Relaxed point defects in Fe2Pt5 (C2/c)

Each is one defect in a periodic cell, named by the atoms that it adds and removes. Nearby atoms may have rearranged, and its site needn't be the most stable one. Unless it was free, the lattice is the bulk crystal's, which may come from another functional.

One Fe vacancy (Fe15Pt40, net moment 65.2 μB), relaxed in r2SCAN:
55
Lattice="-5.7327 2.3528 -7.0576 -12.353 4.7056 0.0099 12.353 4.7056 -0.0099" pbc="T T T"
Pt -7.404 3.876 -6.774
Pt -7.365 8.565 -6.755
Pt -13.56 6.209 -6.749
Pt -1.177 6.195 -6.748
Fe -11.012 5.561 -6.313
Fe 1.365 5.56 -6.317
Fe -4.813 7.887 -6.313
Pt -2.329 3.893 -5.782
Pt -8.471 6.261 -5.791
Pt 3.913 6.262 -5.778
Pt -2.279 8.599 -5.774
Pt -5.854 5.627 -5.314
Pt -12.047 7.999 -5.289
Pt 0.334 8.007 -5.29
Pt -5.823 10.304 -5.286
Pt -9.403 3.909 -4.788
Pt -3.245 6.232 -4.818
Pt -15.587 6.274 -4.806
Pt -9.414 8.609 -4.796
Fe -6.805 3.195 -4.354
Fe -0.696 5.554 -4.267
Fe -6.855 7.907 -4.284
Fe -13.046 5.551 -4.243
Pt -4.349 3.844 -3.876
Pt -10.52 6.216 -3.825
Pt 1.846 6.212 -3.837
Pt -4.3 8.546 -3.822
Pt -1.416 3.208 -3.217
Pt -7.599 5.542 -3.221
Pt 4.783 5.554 -3.226
Pt -1.388 7.913 -3.198
Fe 1.135 3.862 -2.786
Fe -5.046 6.192 -2.793
Fe 7.309 6.209 -2.808
Fe 1.138 8.57 -2.767
Pt 3.678 3.15 -2.263
Pt -2.501 5.521 -2.26
Pt 9.837 5.51 -2.273
Pt 3.658 7.84 -2.257
Pt -6.076 3.755 -1.774
Pt 6.297 3.753 -1.77
Pt 0.117 6.121 -1.752
Pt 0.101 1.399 -1.744
Pt -3.467 3.173 -1.287
Pt -9.635 5.502 -1.267
Pt 2.723 5.486 -1.26
Pt -3.43 7.865 -1.25
Fe -0.909 3.855 -0.741
Fe -7.097 6.207 -0.74
Fe 5.264 6.204 -0.745
Fe -0.849 8.619 -0.681
Pt 1.63 3.164 -0.312
Pt -4.569 5.562 -0.309
Pt 7.8 5.565 -0.316
Pt 1.647 7.911 -0.286
